Relaxed surfaces of MoFeBi2O7 (Cc)

Miller indices refer to the conventional cell with roughly a = 10.4 Å, b = 10.4 Å, c = 7.3 Å, beta = 135.0°. A slab's termination, or an adsorbate's site, needn't be the most stable one. Unless it was free, the lattice is the bulk crystal's, which may come from another functional.

A (11-1) slab (8 Bi, 4 Fe, 4 Mo and 28 O atoms, net moment 2 μB), relaxed in r2SCAN+rVV10 with the first 18 atoms held:
44
Lattice="7.4145 0 0 -3.6525 6.4135 0 0 0 25.3779" pbc="T T F"
Bi -1.782 5.425 10.526
Bi 1.925 5.464 10.498
Mo 3.831 2.409 10.877
Bi 0.045 2.267 11.256
O -0.022 4.422 11.394
O 5.406 1.753 11.918
O 2.544 1.816 11.984
O 3.984 4.206 11.973
O 0.207 2.028 13.394
O -1.954 5.947 13.534
O 2.599 5.99 13.615
Mo 3.885 4.754 13.839
Bi 0.099 5.159 13.82
Fe 5.748 1.55 13.938
Fe 2.04 1.517 13.961
O 3.914 0.853 14.25
O 2.557 3.41 14.438
O 5.292 3.43 14.464
O 3.749 3.92 7.344
O 2.259 1.492 7.439
Bi -0.025 0.791 7.512
O 5.178 1.508 7.497
O 0.033 2.902 7.727
Mo 3.694 0.362 7.943
Fe -1.954 3.469 7.874
Fe 2.057 3.469 7.907
O -1.318 5.36 8.345
O 1.409 5.305 8.405
O -0.097 0.28 9.575
O 2.442 3.334 9.819
O 5.226 3.379 9.836
O 3.89 0.705 9.863
O 1.719 1.293 15.947
O 6.307 1.377 15.851
O -0.028 4.958 15.915
O 3.863 5.117 15.879
Bi -1.71 3.442 16.644
Bi 2.203 3.792 16.6
Bi 3.369 0.446 17.073
Mo 0.018 0.502 17.238
O 3.814 2.641 17.352
O 2.468 5.986 17.949
O -2.139 6.052 17.939
O 0.041 2.019 18.104

A (11-1) slab (8 Bi, 4 Fe, 4 Mo and 28 O atoms), relaxed in r2SCAN+rVV10 with the first 19 atoms held:
44
Lattice="7.4145 0 0 -3.6525 6.4135 0 0 0 25.3657" pbc="T T F"
O 3.86 3.997 10.902
O 5.351 1.502 11.043
O 2.49 1.545 11.123
Mo 3.776 0.31 11.347
Bi -0.01 0.714 11.328
Fe 1.986 3.518 11.446
Fe -1.722 3.486 11.469
O 0.152 2.822 11.758
O -1.205 5.379 11.946
O 1.53 5.399 11.972
O -0.077 0.183 13.422
O 3.929 0.801 13.394
O 2.502 3.392 13.394
O 5.237 3.41 13.42
Bi -1.782 5.425 14.138
Bi 1.925 5.464 14.11
Mo 3.831 2.409 14.489
Bi 0.045 2.267 14.868
O -0.022 4.422 15.006
O 0.037 2.611 7.294
O -1.013 5.336 7.285
O 1.629 4.987 7.356
Bi 5.487 0.673 7.707
O 3.563 2.009 7.716
Mo 0.077 4.103 8.183
Bi 2.131 0.731 8.424
Bi 3.565 4.172 8.731
O 6.957 0.006 9.039
O 1.588 3.601 9.443
O 0.258 6.259 9.408
O -1.12 3.786 9.495
O 2.424 1.743 15.429
O 5.376 1.792 15.522
O 3.87 4.228 15.553
O -1.93 5.78 16.879
O 0.167 1.835 17.003
Fe 5.817 0.98 17.333
Fe 2.095 1.339 17.31
Mo 3.909 4.406 17.465
Bi -0.156 4.846 17.461
O 3.968 0.507 17.702
O 2.673 3.142 17.751
O 3.033 5.806 18.146
O 5.306 3.666 18.305
